Relaxed structures from a DFT study of these cases:
- a 2-atom Bi cluster on graphene
- a single Bi adatom on graphene
- a 3-atom Bi cluster on graphene
- a 4-atom Bi cluster on graphene
- a 5-atom Bi cluster on graphene
- a 6-atom Bi cluster on graphene

They can include metastable forms and reference structures, such as a clean host or a free molecule. Learned potentials proposed many of the starting structures, and made any amorphous part.

A slab (BiC50, net moment 3 μB), relaxed in r2SCAN+rVV10:
51
Lattice="12.2745 0 0 6.1372 10.63 0 0 0 18.5" pbc="T T F"
C 0 0 1.994
C 2.455 0 2.005
C 4.91 0 2.006
C 7.364 0 1.996
C 9.819 0 1.987
C 1.228 0.708 1.999
C 3.682 0.709 2.006
C 6.137 0.709 2.001
C 8.591 0.709 1.986
C 11.047 0.709 1.985
C 1.228 2.126 1.998
C 3.682 2.126 2.006
C 6.137 2.126 2.001
C 8.592 2.126 1.984
C 11.048 2.126 1.983
C 2.455 2.835 2.004
C 4.91 2.835 2.005
C 7.364 2.835 1.994
C 9.82 2.835 1.982
C 12.275 2.835 1.992
C 2.455 4.252 2.005
C 4.91 4.252 2.006
C 7.365 4.252 1.999
C 9.819 4.252 1.991
C 12.274 4.252 1.997
C 3.682 4.961 2.007
C 6.137 4.961 2.005
C 8.592 4.961 1.998
C 11.047 4.96 1.997
C 13.502 4.96 2.003
C 3.683 6.378 2.006
C 6.137 6.378 2.006
C 8.592 6.378 2.004
C 11.047 6.378 2.003
C 13.502 6.378 2.005
C 4.91 7.087 2.006
C 7.365 7.087 2.006
C 9.819 7.086 2.005
C 12.274 7.086 2.005
C 14.729 7.087 2.005
C 4.91 8.505 2.001
C 7.365 8.504 2.005
C 9.82 8.504 2.007
C 12.275 8.504 2.006
C 14.729 8.504 2.002
C 6.137 9.213 2.001
C 8.592 9.213 2.006
C 11.047 9.212 2.006
C 13.502 9.213 2.002
C 15.957 9.213 1.996
Bi 9.846 1.587 5.642

A slab (BiC50, net moment 3 μB), relaxed in r2SCAN+rVV10:
51
Lattice="12.2745 0 0 6.1372 10.63 0 0 0 18.5" pbc="T T F"
C 0 0 2.005
C 2.455 0 2
C 4.91 0 1.986
C 7.365 0.001 1.986
C 9.82 0 2
C 1.227 0.709 2.004
C 3.682 0.708 1.995
C 6.137 0.71 1.986
C 8.592 0.708 1.995
C 11.047 0.709 2.004
C 1.227 2.126 2.005
C 3.682 2.126 2
C 6.137 2.127 1.995
C 8.592 2.126 2
C 11.047 2.126 2.005
C 2.455 2.834 2.004
C 4.909 2.835 2
C 7.365 2.835 2
C 9.819 2.834 2.004
C 12.274 2.835 2.006
C 2.455 4.252 2.005
C 4.91 4.252 2.004
C 7.364 4.252 2.004
C 9.82 4.252 2.005
C 12.275 4.252 2.005
C 3.682 4.961 2.005
C 6.137 4.961 2.005
C 8.592 4.96 2.005
C 11.047 4.96 2.004
C 13.502 4.961 2.004
C 3.683 6.378 2.004
C 6.137 6.378 2.006
C 8.592 6.377 2.004
C 11.047 6.378 2
C 13.501 6.379 2
C 4.91 7.087 2.005
C 7.365 7.086 2.005
C 9.819 7.086 2
C 12.274 7.088 1.994
C 14.729 7.086 2
C 4.91 8.504 2.004
C 7.365 8.504 2.004
C 9.82 8.503 1.995
C 12.275 8.505 1.986
C 14.73 8.504 1.994
C 6.138 9.213 2.005
C 8.592 9.212 2
C 11.046 9.213 1.986
C 13.503 9.213 1.985
C 15.957 9.213 2
Bi 12.293 9.902 5.647

A slab (BiC50, net moment 3 μB), relaxed in PBEsol:
51
Lattice="12.294 0 0 6.147 10.6469 0 0 0 18.5294" pbc="T T F"
C 0 0 1.998
C 2.459 0 2.008
C 4.917 0 2.009
C 7.376 0 1.999
C 9.835 0 1.99
C 1.23 0.709 2.002
C 3.688 0.71 2.009
C 6.147 0.71 2.004
C 8.605 0.71 1.989
C 11.065 0.71 1.988
C 1.23 2.129 2.001
C 3.688 2.13 2.009
C 6.147 2.13 2.004
C 8.605 2.13 1.987
C 11.065 2.13 1.986
C 2.459 2.839 2.007
C 4.917 2.84 2.008
C 7.376 2.839 1.997
C 9.835 2.839 1.985
C 12.294 2.839 1.995
C 2.459 4.259 2.008
C 4.918 4.259 2.009
C 7.377 4.259 2.002
C 9.835 4.259 1.995
C 12.294 4.259 2.001
C 3.688 4.969 2.01
C 6.147 4.969 2.008
C 8.606 4.968 2.001
C 11.064 4.968 2
C 13.524 4.968 2.006
C 3.689 6.389 2.009
C 6.147 6.388 2.009
C 8.606 6.388 2.007
C 11.065 6.388 2.007
C 13.524 6.388 2.008
C 4.918 7.098 2.009
C 7.376 7.098 2.009
C 9.835 7.098 2.008
C 12.294 7.098 2.008
C 14.753 7.098 2.009
C 4.917 8.518 2.004
C 7.376 8.518 2.008
C 9.835 8.518 2.01
C 12.294 8.517 2.009
C 14.753 8.518 2.005
C 6.147 9.227 2.004
C 8.606 9.227 2.009
C 11.065 9.227 2.009
C 13.523 9.227 2.005
C 15.982 9.228 2
Bi 9.862 1.589 5.651

A slab (BiC50, net moment 3 μB), relaxed in rev-vdW-DF2:
51
Lattice="12.3195 0 0 6.1598 10.669 0 0 0 18.5679" pbc="T T F"
C 0 0 2.002
C 2.464 0 2.012
C 4.928 0 2.013
C 7.391 0 2.004
C 9.855 0 1.994
C 1.232 0.711 2.006
C 3.696 0.712 2.013
C 6.159 0.711 2.009
C 8.623 0.711 1.993
C 11.088 0.711 1.992
C 1.232 2.134 2.006
C 3.696 2.134 2.013
C 6.159 2.134 2.008
C 8.623 2.134 1.991
C 11.088 2.134 1.99
C 2.464 2.845 2.011
C 4.928 2.845 2.012
C 7.391 2.845 2.001
C 9.856 2.845 1.989
C 12.32 2.845 1.999
C 2.464 4.268 2.012
C 4.928 4.268 2.013
C 7.392 4.268 2.006
C 9.855 4.268 1.999
C 12.319 4.268 2.005
C 3.696 4.979 2.014
C 6.16 4.979 2.012
C 8.624 4.979 2.006
C 11.087 4.979 2.005
C 13.552 4.979 2.011
C 3.696 6.402 2.014
C 6.16 6.402 2.013
C 8.623 6.402 2.011
C 11.088 6.401 2.011
C 13.552 6.401 2.012
C 4.928 7.113 2.013
C 7.392 7.113 2.013
C 9.855 7.112 2.012
C 12.319 7.112 2.012
C 14.783 7.113 2.013
C 4.928 8.536 2.008
C 7.392 8.535 2.012
C 9.856 8.535 2.014
C 12.32 8.535 2.013
C 14.783 8.535 2.009
C 6.16 9.247 2.008
C 8.624 9.246 2.013
C 11.088 9.246 2.014
C 13.552 9.246 2.009
C 16.015 9.247 2.004
Bi 9.882 1.593 5.663

A slab (Bi2C50), relaxed in r2SCAN+rVV10:
52
Lattice="12.2745 0 0 6.1372 10.63 0 0 0 18.5" pbc="T T F"
C -0.001 0 1.993
C 2.454 0 2.01
C 4.909 0 2.007
C 7.364 0 1.988
C 9.819 -0.001 1.971
C 1.228 0.709 2.007
C 3.683 0.709 2.012
C 6.138 0.709 2.002
C 8.593 0.709 1.985
C 11.048 0.709 1.988
C 1.227 2.126 2.011
C 3.682 2.126 2.013
C 6.137 2.126 2.007
C 8.592 2.126 2
C 11.046 2.126 2.002
C 2.455 2.835 2.013
C 4.91 2.835 2.011
C 7.365 2.835 2.006
C 9.82 2.835 2.005
C 12.275 2.835 2.01
C 2.454 4.252 2.01
C 4.909 4.252 2.008
C 7.364 4.252 2.01
C 9.819 4.252 2.011
C 12.274 4.252 2.012
C 3.683 4.961 2.004
C 6.138 4.961 2.006
C 8.593 4.961 2.011
C 11.048 4.961 2.012
C 13.503 4.961 2.009
C 3.681 6.378 1.989
C 6.137 6.378 1.997
C 8.592 6.378 2.01
C 11.047 6.378 2.011
C 13.502 6.378 2
C 4.91 7.088 1.981
C 7.365 7.087 2.002
C 9.82 7.087 2.011
C 12.275 7.087 2.004
C 14.73 7.087 1.985
C 7.364 8.504 1.998
C 9.819 8.504 2.011
C 12.274 8.504 1.999
C 14.729 8.504 1.969
C 17.183 8.504 1.963
C 6.137 9.213 1.983
C 8.592 9.213 2.008
C 11.048 9.213 2.006
C 13.503 9.213 1.983
C 15.958 9.213 1.954
Bi 5.243 8.127 5.637
Bi 15.21 9.461 5.633

A slab (Bi2C50), relaxed in r2SCAN+rVV10:
52
Lattice="12.2745 0 0 6.1372 10.63 0 0 0 18.5" pbc="T T F"
C 0 0 1.969
C 2.455 0 1.999
C 4.91 0 2.01
C 7.365 0 1.999
C 9.819 -0.001 1.972
C 1.227 0.709 1.988
C 3.682 0.709 2.008
C 6.137 0.709 2.008
C 8.592 0.708 1.989
C 11.048 0.708 1.972
C 1.228 2.126 1.998
C 3.682 2.126 2.01
C 6.137 2.126 2.011
C 8.592 2.126 2
C 11.047 2.126 1.989
C 2.455 2.834 2.008
C 4.91 2.835 2.012
C 7.365 2.835 2.01
C 9.82 2.835 2
C 12.275 2.834 1.998
C 2.455 4.252 2.009
C 4.91 4.252 2.011
C 7.365 4.252 2.012
C 9.82 4.252 2.01
C 12.275 4.252 2.008
C 3.682 4.961 2.008
C 6.137 4.961 2.01
C 8.592 4.961 2.012
C 11.047 4.961 2.011
C 13.502 4.961 2.009
C 3.682 6.378 1.999
C 6.137 6.378 2
C 8.592 6.378 2.01
C 11.047 6.378 2.012
C 13.502 6.378 2.007
C 4.91 7.087 1.989
C 7.365 7.087 2.001
C 9.82 7.087 2.011
C 12.275 7.087 2.01
C 14.729 7.087 1.998
C 4.909 8.505 1.973
C 7.365 8.504 1.99
C 9.819 8.504 2.008
C 12.274 8.504 2.008
C 14.73 8.504 1.988
C 6.137 9.214 1.973
C 8.592 9.213 1.999
C 11.047 9.213 2.01
C 13.502 9.212 1.998
C 15.956 9.213 1.968
Bi 10.401 0.457 5.654
Bi 5.547 8.758 5.659

A slab (Bi2C50), relaxed in r2SCAN+rVV10:
52
Lattice="12.2745 0 0 6.1372 10.63 0 0 0 18.5" pbc="T T F"
C 0 0 1.998
C 2.455 0 1.998
C 4.91 0 2.009
C 7.365 0 2.012
C 9.82 0 2.009
C 1.227 0.708 1.987
C 3.682 0.709 2
C 6.137 0.709 2.011
C 8.592 0.709 2.011
C 11.047 0.709 2
C 1.227 2.127 1.974
C 3.682 2.127 1.99
C 6.137 2.126 2.009
C 8.592 2.126 2.009
C 11.047 2.126 1.99
C 2.455 2.835 1.971
C 4.91 2.835 2
C 7.365 2.835 2.011
C 9.82 2.835 2.001
C 12.274 2.835 1.971
C 2.455 4.252 1.97
C 4.91 4.252 2
C 7.365 4.252 2.011
C 9.82 4.252 2.001
C 12.274 4.251 1.972
C 3.682 4.96 1.989
C 6.137 4.961 2.009
C 8.592 4.961 2.009
C 11.047 4.96 1.99
C 13.502 4.96 1.973
C 3.682 6.378 1.999
C 6.137 6.378 2.01
C 8.592 6.378 2.011
C 11.047 6.378 2
C 13.502 6.378 1.987
C 4.91 7.087 2.008
C 7.365 7.087 2.012
C 9.82 7.087 2.009
C 12.275 7.087 1.998
C 14.729 7.087 1.997
C 4.91 8.504 2.01
C 7.365 8.504 2.01
C 9.82 8.504 2.01
C 12.274 8.504 2.007
C 14.729 8.504 2.007
C 6.137 9.213 2.007
C 8.592 9.213 2.007
C 11.047 9.213 2.01
C 13.502 9.213 2.009
C 15.957 9.213 2.01
Bi 1.335 2.218 5.671
Bi 13.433 4.872 5.672

A slab (Bi2C50), relaxed in PBEsol:
52
Lattice="12.294 0 0 6.147 10.6469 0 0 0 18.5294" pbc="T T F"
C 2.458 0.001 2.001
C 4.917 0 2.004
C 9.834 -0.001 1.999
C 12.293 0 1.994
C 1.228 0.71 1.998
C 3.688 0.71 2.003
C 6.147 0.709 2.005
C 8.604 0.709 2.002
C 11.064 0.71 1.999
C 1.229 2.13 2.001
C 3.688 2.13 2.004
C 6.147 2.129 2.006
C 8.605 2.129 2.006
C 11.064 2.13 2.002
C 2.459 2.839 2.003
C 4.918 2.839 2.006
C 7.376 2.839 2.007
C 9.834 2.84 2.006
C 12.294 2.839 2.002
C 2.46 4.259 2.004
C 4.918 4.258 2.006
C 7.377 4.259 2.007
C 9.836 4.26 2.007
C 12.295 4.258 2.005
C 3.689 4.969 2.004
C 6.147 4.968 2.007
C 8.606 4.969 2.007
C 11.066 4.969 2.006
C 13.524 4.968 2.004
C 3.689 6.388 2.002
C 6.148 6.387 2.006
C 8.606 6.389 2.007
C 11.065 6.389 2.006
C 13.524 6.388 2.003
C 4.919 7.098 2.002
C 7.377 7.098 2.006
C 9.835 7.099 2.006
C 12.295 7.098 2.004
C 14.753 7.098 2.001
C 4.917 8.518 1.999
C 7.376 8.518 2.002
C 9.834 8.518 2.005
C 12.293 8.517 2.003
C 14.753 8.517 1.998
C 6.147 9.228 1.999
C 8.605 9.229 2.002
C 11.064 9.227 2.004
C 13.524 9.226 2.001
C 15.982 9.227 1.994
C 13.523 10.646 2.002
Bi 10.427 0.441 5.775
Bi 5.551 8.788 5.779

A slab (Bi2C50), relaxed in rev-vdW-DF2:
52
Lattice="12.3195 0 0 6.1598 10.669 0 0 0 18.5679" pbc="T T F"
C -0.001 0 1.975
C 2.463 0.001 2.006
C 4.927 0 2.018
C 9.855 -0.001 1.98
C 1.23 0.711 1.994
C 3.695 0.711 2.016
C 6.16 0.711 2.016
C 8.623 0.711 1.996
C 11.088 0.711 1.98
C 1.232 2.134 2.006
C 3.696 2.134 2.018
C 6.16 2.133 2.019
C 8.624 2.133 2.006
C 11.087 2.134 1.996
C 2.464 2.845 2.015
C 4.928 2.845 2.021
C 7.392 2.845 2.017
C 9.855 2.846 2.006
C 12.319 2.845 2.005
C 2.465 4.268 2.017
C 4.928 4.267 2.018
C 7.393 4.268 2.019
C 9.857 4.268 2.017
C 12.32 4.268 2.015
C 3.696 4.979 2.015
C 6.16 4.979 2.017
C 8.624 4.979 2.019
C 11.088 4.979 2.018
C 13.552 4.979 2.017
C 3.696 6.402 2.005
C 6.16 6.401 2.006
C 8.624 6.402 2.017
C 11.088 6.402 2.021
C 13.552 6.401 2.015
C 4.928 7.113 1.996
C 7.392 7.113 2.007
C 9.856 7.113 2.019
C 12.32 7.112 2.018
C 14.784 7.112 2.006
C 7.391 8.536 1.997
C 9.854 8.536 2.016
C 12.319 8.535 2.016
C 14.784 8.535 1.994
C 17.246 8.536 1.98
C 6.159 9.248 1.98
C 8.623 9.248 2.006
C 11.087 9.246 2.018
C 13.552 9.245 2.006
C 16.015 9.246 1.975
C 13.551 10.668 2.006
Bi 10.444 0.45 5.689
Bi 5.567 8.798 5.692

A slab (Bi3C50, net moment 1 μB), relaxed in r2SCAN+rVV10:
53
Lattice="12.2745 0 0 6.1372 10.63 0 0 0 18.5" pbc="T T F"
C -0.001 -0.001 2.013
C 2.453 0 2.004
C 4.908 -0.001 1.981
C 7.364 -0.001 1.979
C 9.819 -0.001 2.004
C 1.228 0.709 2.012
C 3.683 0.709 1.998
C 6.138 0.709 1.984
C 8.593 0.709 1.997
C 11.048 0.709 2.012
C 1.227 2.126 2.013
C 3.681 2.125 2.007
C 6.136 2.126 2.001
C 8.591 2.125 2.007
C 11.046 2.126 2.013
C 2.456 2.835 2.012
C 4.91 2.835 2.008
C 7.366 2.835 2.008
C 9.82 2.835 2.012
C 12.275 2.835 2.013
C 2.454 4.252 2.008
C 4.909 4.252 2.013
C 7.364 4.252 2.013
C 9.819 4.252 2.009
C 12.274 4.252 2.004
C 3.683 4.961 2.009
C 6.138 4.961 2.014
C 8.593 4.961 2.01
C 11.048 4.961 1.999
C 13.503 4.962 1.998
C 3.682 6.378 2.004
C 6.137 6.378 2.014
C 8.592 6.378 2.006
C 11.046 6.378 1.982
C 13.501 6.378 1.98
C 4.911 7.088 2.01
C 7.366 7.088 2.011
C 9.82 7.087 1.99
C 12.275 7.088 1.964
C 14.731 7.087 1.988
C 7.364 8.504 2.01
C 9.819 8.504 1.986
C 12.274 8.504 1.956
C 14.728 8.503 1.984
C 17.183 8.504 2.009
C 6.138 9.213 2.013
C 8.593 9.213 2.001
C 11.048 9.213 1.968
C 13.502 9.213 1.967
C 15.957 9.213 2
Bi 12.349 9.996 5.604
Bi 12.456 6.983 5.661
Bi 12.616 8.554 8.054

A slab (Bi3C50, net moment 1 μB), relaxed in r2SCAN+rVV10:
53
Lattice="12.2745 0 0 6.1372 10.63 0 0 0 18.5" pbc="T T F"
C -0.001 0 1.999
C 2.454 -0.001 2.008
C 4.909 -0.001 2.008
C 7.364 -0.001 2
C 9.819 0 1.992
C 1.229 0.709 2.006
C 3.683 0.709 2.009
C 6.138 0.709 2.007
C 8.593 0.709 2
C 11.048 0.71 1.999
C 1.227 2.126 2.007
C 3.682 2.125 2.008
C 6.136 2.125 2.008
C 8.591 2.125 2.007
C 11.046 2.126 2.006
C 2.456 2.835 2.006
C 4.911 2.835 2.006
C 7.366 2.835 2.008
C 9.82 2.835 2.008
C 12.276 2.835 2.007
C 2.454 4.251 1.999
C 4.909 4.251 1.999
C 7.364 4.251 2.007
C 9.819 4.252 2.01
C 12.274 4.252 2.006
C 3.683 4.961 1.991
C 6.138 4.961 2
C 8.593 4.961 2.008
C 11.048 4.961 2.008
C 13.503 4.961 1.999
C 3.682 6.377 1.977
C 6.136 6.377 1.992
C 8.591 6.378 2.007
C 11.046 6.378 2.007
C 13.501 6.377 1.991
C 4.911 7.088 1.978
C 7.365 7.087 2
C 9.82 7.087 2.008
C 12.275 7.087 2
C 14.73 7.087 1.977
C 4.909 8.504 1.977
C 7.364 8.503 2
C 9.819 8.503 2.008
C 12.274 8.503 2
C 14.728 8.504 1.978
C 6.138 9.213 1.991
C 8.593 9.213 2.007
C 11.048 9.213 2.007
C 13.502 9.213 1.992
C 15.957 9.214 1.978
Bi 16.009 7.754 5.46
Bi 4.913 6.903 7.916
Bi 14.828 8.515 8.14

A slab (Bi3C50, net moment 1 μB), relaxed in r2SCAN+rVV10:
53
Lattice="12.2745 0 0 6.1372 10.63 0 0 0 18.5" pbc="T T F"
C 0 0 2.011
C 2.455 0 2.002
C 4.91 0 2.002
C 7.365 0 2.011
C 9.82 0 2.014
C 1.227 0.709 2.011
C 3.682 0.708 2.009
C 6.138 0.709 2.012
C 8.592 0.709 2.014
C 11.047 0.709 2.014
C 1.227 2.126 2.015
C 3.682 2.126 2.018
C 6.138 2.126 2.016
C 8.592 2.126 2.01
C 11.047 2.126 2.009
C 2.455 2.835 2.018
C 4.91 2.835 2.019
C 7.365 2.835 2.011
C 9.82 2.835 2.002
C 12.274 2.835 2.009
C 2.455 4.252 2.015
C 4.91 4.252 2.016
C 7.365 4.253 1.999
C 9.82 4.252 1.983
C 12.274 4.252 1.998
C 3.682 4.961 2.016
C 6.138 4.961 2.005
C 8.593 4.96 1.977
C 11.047 4.96 1.979
C 13.502 4.961 2.004
C 3.682 6.378 2.012
C 6.137 6.378 1.994
C 8.592 6.378 1.963
C 11.047 6.378 1.965
C 13.502 6.378 1.996
C 4.91 7.087 2.006
C 7.364 7.087 1.976
C 9.82 7.086 1.952
C 12.275 7.087 1.978
C 14.729 7.087 2.007
C 4.91 8.504 2.008
C 7.364 8.504 1.984
C 9.82 8.503 1.968
C 12.275 8.504 1.983
C 14.729 8.504 2.008
C 6.137 9.213 2.002
C 8.591 9.212 1.984
C 11.048 9.212 1.982
C 13.502 9.213 2.002
C 15.957 9.213 2.013
Bi 9.658 8.876 5.56
Bi 8.412 6.3 5.691
Bi 11.414 6.622 5.706

A slab (Bi3C50, net moment 1 μB), relaxed in r2SCAN+rVV10:
53
Lattice="12.2745 0 0 6.1372 10.63 0 0 0 18.5" pbc="T T F"
C 0 0 2.007
C 2.455 0 2.011
C 4.91 0 2.013
C 7.365 0 2.011
C 9.82 0 2.007
C 1.228 0.709 2.007
C 3.682 0.709 2.013
C 6.137 0.709 2.01
C 8.592 0.709 2.002
C 11.047 0.709 1.999
C 1.227 2.126 2.002
C 3.682 2.126 2.012
C 6.137 2.126 2.003
C 8.592 2.126 1.985
C 11.047 2.126 1.983
C 2.455 2.835 2.008
C 4.91 2.835 2.008
C 7.365 2.835 1.988
C 9.819 2.835 1.973
C 12.275 2.834 1.988
C 2.455 4.252 2.008
C 4.91 4.252 2.005
C 7.364 4.252 1.98
C 9.819 4.252 1.961
C 12.274 4.251 1.986
C 3.682 4.961 2.011
C 6.137 4.96 1.994
C 8.592 4.96 1.969
C 11.046 4.96 1.974
C 13.502 4.96 2
C 3.682 6.378 2.013
C 6.138 6.378 2.001
C 8.592 6.378 1.978
C 11.046 6.379 1.984
C 13.502 6.378 2.005
C 4.91 7.086 2.012
C 7.365 7.087 1.995
C 9.819 7.087 1.984
C 12.275 7.087 1.999
C 14.73 7.087 2.014
C 4.91 8.504 2.013
C 7.365 8.504 2.005
C 9.819 8.504 2.001
C 12.274 8.504 2.009
C 14.729 8.504 2.015
C 6.138 9.213 2.011
C 8.592 9.213 2.007
C 11.047 9.213 2.009
C 13.502 9.213 2.014
C 15.957 9.213 2.015
Bi 11.194 5.353 5.597
Bi 8.344 5.165 5.719
Bi 10.102 2.712 5.783

A slab (Bi3C50, net moment 1 μB), relaxed in r2SCAN+rVV10:
53
Lattice="12.2745 0 0 6.1372 10.63 0 0 0 18.5" pbc="T T F"
C 0 0 2
C 2.455 0 1.996
C 4.91 0 2.004
C 7.365 0 2.013
C 9.82 0 2.011
C 1.228 0.709 1.987
C 3.682 0.709 1.992
C 6.137 0.709 2.008
C 8.592 0.709 2.012
C 11.047 0.709 2.002
C 1.228 2.126 1.969
C 3.682 2.126 1.977
C 6.137 2.126 2.004
C 8.592 2.126 2.011
C 11.047 2.126 1.993
C 2.454 2.835 1.962
C 4.91 2.835 1.99
C 7.365 2.835 2.011
C 9.82 2.834 2.004
C 12.275 2.834 1.974
C 2.455 4.252 1.968
C 4.91 4.252 1.993
C 7.365 4.252 2.011
C 9.82 4.252 2.004
C 12.275 4.252 1.976
C 3.682 4.961 1.985
C 6.137 4.961 2.007
C 8.592 4.961 2.012
C 11.047 4.961 1.994
C 13.502 4.961 1.976
C 3.682 6.378 1.999
C 6.137 6.378 2.011
C 8.592 6.378 2.012
C 11.047 6.378 2.003
C 13.502 6.378 1.993
C 4.91 7.087 2.009
C 7.365 7.087 2.013
C 9.82 7.087 2.011
C 12.275 7.087 2.003
C 14.729 7.086 2.001
C 4.91 8.504 2.011
C 7.365 8.504 2.011
C 9.82 8.504 2.01
C 12.275 8.504 2.01
C 14.729 8.504 2.01
C 6.137 9.213 2.009
C 8.592 9.213 2.007
C 11.047 9.213 2.009
C 13.502 9.213 2.011
C 15.957 9.213 2.012
Bi 3.343 3.173 5.635
Bi 12.628 3.588 5.636
Bi 14.139 3.503 8.069

A slab (Bi3C50, net moment 0.9 μB), relaxed in PBEsol:
53
Lattice="12.294 0 0 6.147 10.6469 0 0 0 18.5294" pbc="T T F"
C 0 0 2.008
C 2.459 0.001 2.007
C 4.918 0.001 1.998
C 7.377 -0.001 1.997
C 9.836 -0.001 2.001
C 1.229 0.711 2.007
C 3.688 0.712 1.997
C 6.148 0.71 1.995
C 8.606 0.708 1.996
C 11.065 0.71 2.003
C 3.687 2.131 1.996
C 6.146 2.129 1.993
C 8.606 2.128 1.994
C 11.065 2.129 2.001
C 13.523 2.131 2.004
C 2.458 2.841 2.002
C 4.918 2.84 1.995
C 7.377 2.837 1.992
C 9.835 2.838 1.997
C 12.293 2.84 2.004
C 2.459 4.26 2.004
C 4.918 4.259 1.998
C 7.376 4.257 1.994
C 9.834 4.258 2
C 12.293 4.26 2.006
C 3.689 4.97 2.002
C 6.147 4.968 2
C 8.605 4.966 2
C 11.063 4.968 2.006
C 13.523 4.969 2.008
C 3.689 6.389 2.003
C 6.148 6.388 2.006
C 8.607 6.386 2.014
C 11.064 6.388 2.011
C 13.524 6.389 2.007
C 4.919 7.098 2.005
C 7.377 7.099 2.013
C 9.835 7.097 2.007
C 12.294 7.098 2.009
C 14.753 7.098 2.005
C 4.918 8.518 2.007
C 7.377 8.517 2.014
C 9.835 8.516 2.013
C 12.294 8.518 2.002
C 14.753 8.518 2.003
C 6.147 9.227 2.01
C 8.605 9.228 2.015
C 11.066 9.228 2.005
C 13.524 9.226 2
C 15.983 9.227 2.003
Bi 9.872 9.099 5.53
Bi 8.562 6.591 5.792
Bi 11.543 6.812 5.796

A slab (Bi3C50, net moment 1 μB), relaxed in rev-vdW-DF2:
53
Lattice="12.3195 0 0 6.1598 10.669 0 0 0 18.5679" pbc="T T F"
C 0 0 2.018
C 2.464 0 2.009
C 4.928 0 2.009
C 7.392 0 2.018
C 9.856 0 2.022
C 1.232 0.711 2.018
C 3.696 0.711 2.016
C 6.16 0.711 2.019
C 8.624 0.711 2.022
C 11.088 0.711 2.021
C 1.232 2.134 2.022
C 3.696 2.134 2.026
C 6.16 2.134 2.024
C 8.624 2.134 2.017
C 11.088 2.134 2.017
C 2.464 2.845 2.025
C 4.928 2.845 2.026
C 7.392 2.845 2.018
C 9.856 2.845 2.009
C 12.319 2.845 2.016
C 2.464 4.268 2.023
C 4.928 4.268 2.023
C 7.392 4.268 2.007
C 9.856 4.268 1.99
C 12.319 4.268 2.006
C 3.696 4.979 2.023
C 6.16 4.979 2.012
C 8.624 4.979 1.984
C 11.088 4.979 1.986
C 13.551 4.979 2.011
C 3.696 6.402 2.019
C 6.16 6.402 2.002
C 8.624 6.402 1.971
C 11.087 6.402 1.972
C 13.552 6.402 2.003
C 4.928 7.113 2.013
C 7.391 7.113 1.983
C 9.856 7.112 1.959
C 12.32 7.113 1.985
C 14.783 7.113 2.014
C 4.928 8.535 2.015
C 7.391 8.535 1.991
C 9.856 8.534 1.975
C 12.32 8.535 1.991
C 14.783 8.535 2.016
C 6.159 9.246 2.01
C 8.623 9.246 1.991
C 11.088 9.246 1.989
C 13.552 9.246 2.01
C 16.015 9.247 2.02
Bi 9.693 8.909 5.58
Bi 8.443 6.323 5.711
Bi 11.456 6.646 5.727

A slab (Bi3C50, net moment 1 μB), relaxed in PBEsol:
53
Lattice="12.294 0 0 6.147 10.6469 0 0 0 18.5294" pbc="T T F"
C 0 0 2.003
C 2.459 0 2
C 4.918 0 2.003
C 7.376 0 2.007
C 9.835 0 2.007
C 1.229 0.71 1.998
C 3.688 0.709 1.998
C 6.147 0.71 2.005
C 8.606 0.71 2.007
C 11.065 0.71 2.004
C 1.23 2.129 1.994
C 3.688 2.129 1.996
C 6.147 2.129 2.005
C 8.606 2.129 2.008
C 11.064 2.129 2.002
C 2.459 2.839 1.992
C 4.918 2.839 2
C 7.376 2.839 2.007
C 9.835 2.839 2.006
C 12.294 2.839 1.998
C 2.459 4.259 1.994
C 4.918 4.259 2.001
C 7.376 4.259 2.007
C 9.835 4.259 2.006
C 12.294 4.259 1.999
C 3.688 4.969 1.998
C 6.147 4.969 2.006
C 8.606 4.969 2.008
C 11.065 4.969 2.003
C 13.524 4.969 1.996
C 3.688 6.388 2.001
C 6.147 6.388 2.007
C 8.606 6.388 2.008
C 11.065 6.388 2.004
C 13.524 6.388 2
C 4.918 7.098 2.005
C 7.376 7.098 2.008
C 9.835 7.098 2.007
C 12.294 7.098 2.003
C 14.753 7.098 2.002
C 4.918 8.518 2.006
C 7.376 8.518 2.006
C 9.835 8.518 2.006
C 12.294 8.518 2.006
C 14.753 8.518 2.005
C 6.147 9.227 2.006
C 8.606 9.227 2.004
C 11.065 9.227 2.005
C 13.523 9.227 2.006
C 15.982 9.227 2.006
Bi 3.321 3.235 5.716
Bi 12.636 3.637 5.716
Bi 14.14 3.556 8.133

A slab (Bi3C50, net moment 1 μB), relaxed in rev-vdW-DF2:
53
Lattice="12.3195 0 0 6.1598 10.669 0 0 0 18.5679" pbc="T T F"
C 0 0 2.008
C 2.464 0 2.003
C 4.928 0 2.012
C 7.392 0 2.02
C 9.856 0 2.018
C 1.232 0.711 1.995
C 3.696 0.711 1.999
C 6.16 0.711 2.015
C 8.624 0.711 2.02
C 11.088 0.711 2.009
C 1.232 2.134 1.976
C 3.695 2.134 1.984
C 6.16 2.134 2.011
C 8.624 2.134 2.018
C 11.088 2.134 2
C 2.463 2.845 1.97
C 4.928 2.845 1.997
C 7.392 2.845 2.018
C 9.856 2.845 2.011
C 12.32 2.845 1.981
C 2.464 4.268 1.975
C 4.928 4.268 2.001
C 7.392 4.268 2.018
C 9.856 4.268 2.012
C 12.32 4.268 1.983
C 3.696 4.979 1.992
C 6.16 4.979 2.014
C 8.624 4.979 2.019
C 11.088 4.979 2.002
C 13.552 4.979 1.983
C 3.696 6.401 2.006
C 6.16 6.402 2.018
C 8.624 6.402 2.02
C 11.088 6.402 2.011
C 13.552 6.401 2.001
C 4.928 7.113 2.016
C 7.392 7.113 2.021
C 9.856 7.113 2.018
C 12.32 7.113 2.01
C 14.783 7.112 2.008
C 4.928 8.535 2.019
C 7.392 8.535 2.018
C 9.856 8.535 2.017
C 12.32 8.535 2.017
C 14.783 8.535 2.017
C 6.16 9.246 2.016
C 8.624 9.247 2.014
C 11.088 9.246 2.017
C 13.552 9.246 2.019
C 16.015 9.246 2.019
Bi 3.355 3.185 5.656
Bi 12.675 3.601 5.657
Bi 14.191 3.516 8.099
